Relaxed structures: P63mc PbI2(0001) [4H polytype] on P-3m1 La2O2S(0001)

3 cells of PbI2(0001) on 4 of La2O2S(0001), with [01-10] along [11-20]; the film is strained by +2.1% and +2.1% in the plane and −2.3% along its normal. The learned potential PET-MAD placed the film on the substrate, for up to three pairs of terminations. DFT then relaxed up to 6 Å on each side of the interface, with the rest of the substrate held and the rest of the film rigid, and the same atoms of each slab alone.

The interface (24 I, 24 La, 24 O, 12 Pb and 12 S atoms), relaxed in r2SCAN+rVV10:
96
Lattice="8.0848 0 0 -4.0424 7.0017 0 0 0 60.48" pbc="T T F"
O -0.005 2.33 7.105
O 4.037 2.33 7.105
O -2.026 5.831 7.105
O 2.016 5.831 7.105
La 2.015 1.164 7.673
La 6.057 1.164 7.673
La -0.006 4.665 7.673
La 4.036 4.665 7.673
S 4.037 0.001 9.641
S 8.08 0.001 9.641
S 2.016 3.501 9.641
S 6.059 3.501 9.641
La -0.007 2.331 11.598
La 4.035 2.331 11.598
La -2.028 5.832 11.598
La 2.014 5.832 11.598
O 2.021 1.167 12.23
O 6.064 1.167 12.23
O 0 4.668 12.23
O 4.042 4.668 12.23
O 0 2.334 14.01
O 4.042 2.334 14.01
O -2.021 5.835 14.01
O 2.021 5.835 14.01
La 2.021 1.167 14.645
La 6.064 1.167 14.645
La 0 4.668 14.645
La 4.042 4.668 14.645
S 0 0 16.586
S 4.042 0 16.586
S -2.021 3.501 16.586
S 2.021 3.501 16.586
La 0 2.334 18.527
La 4.042 2.334 18.527
La -2.021 5.835 18.527
La 2.021 5.835 18.527
O 2.021 1.167 19.161
O 6.064 1.167 19.161
O 0 4.668 19.161
O 4.042 4.668 19.161
O 0 2.334 20.942
O 4.042 2.334 20.942
O -2.021 5.835 20.942
O 2.021 5.835 20.942
La 2.021 1.166 21.574
La 6.062 1.167 21.575
La -0.001 4.668 21.575
La 4.042 4.667 21.574
S 2.023 3.498 23.521
S 6.06 3.499 23.521
S -0.002 7 23.522
S 4.044 6.997 23.519
La 0.004 2.329 25.447
La 4.042 2.33 25.465
La -2.027 5.832 25.463
La 2.024 5.824 25.457
O 6.095 1.135 26.009
O 2.029 1.188 26.029
O -0.034 4.672 26.016
O 4.034 4.651 26.03
I 5.218 1.977 29.104
I 1.373 4.221 29.079
I -2.829 6.464 29.089
Pb -0.085 1.893 30.885
Pb -0.099 6.547 30.867
Pb 3.94 4.207 30.971
I 2.541 1.8 32.73
I -1.337 4.212 32.73
I 2.558 6.66 32.724
I 5.303 1.881 36.012
I 1.26 4.215 36.012
I -2.782 6.549 36.012
Pb 2.602 1.882 37.837
Pb -1.44 4.216 37.837
Pb 2.602 6.55 37.837
I -0.093 1.88 39.664
I 3.95 4.214 39.664
I -0.093 6.548 39.664
I 5.296 1.887 42.905
I 1.253 4.221 42.905
I -2.789 6.555 42.905
Pb -0.096 1.886 44.731
Pb 3.947 4.22 44.731
Pb -0.096 6.554 44.731
I 2.595 1.886 46.556
I -1.447 4.22 46.556
I 2.595 6.554 46.556
I 5.295 1.885 49.811
I 1.252 4.219 49.811
I -2.79 6.553 49.811
Pb 2.599 1.888 51.63
Pb -1.444 4.221 51.63
Pb 2.599 6.555 51.63
I -0.096 1.884 53.461
I 3.946 4.218 53.461
I -0.097 6.552 53.461

The strained slab of P63mc PbI2(0001) [4H polytype] alone (24 I and 12 Pb atoms), relaxed in r2SCAN+rVV10:
36
Lattice="8.0848 0 0 -4.0424 7.0017 0 0 0 38.4" pbc="T T F"
I 5.319 1.837 7.005
I 1.276 4.171 7.006
I -2.766 6.503 7.005
Pb -0.068 1.839 8.835
Pb 3.972 4.173 8.835
Pb -0.069 6.506 8.835
I 2.627 1.837 10.658
I -1.417 4.169 10.655
I 2.626 6.504 10.656
I 5.322 1.839 13.946
I 1.28 4.173 13.946
I -2.762 6.507 13.946
Pb 2.622 1.84 15.771
Pb -1.421 4.174 15.771
Pb 2.622 6.508 15.771
I -0.073 1.838 17.598
I 3.969 4.172 17.598
I -0.073 6.506 17.598
I 5.316 1.845 20.839
I 1.273 4.179 20.839
I -2.769 6.513 20.839
Pb -0.076 1.844 22.666
Pb 3.966 4.178 22.666
Pb -0.076 6.512 22.666
I 2.615 1.844 24.49
I -1.428 4.178 24.49
I 2.615 6.512 24.49
I 5.314 1.843 27.745
I 1.272 4.177 27.745
I -2.77 6.511 27.745
Pb 2.619 1.846 29.564
Pb -1.424 4.18 29.564
Pb 2.619 6.514 29.564
I -0.077 1.843 31.395
I 3.966 4.177 31.395
I -0.077 6.51 31.395
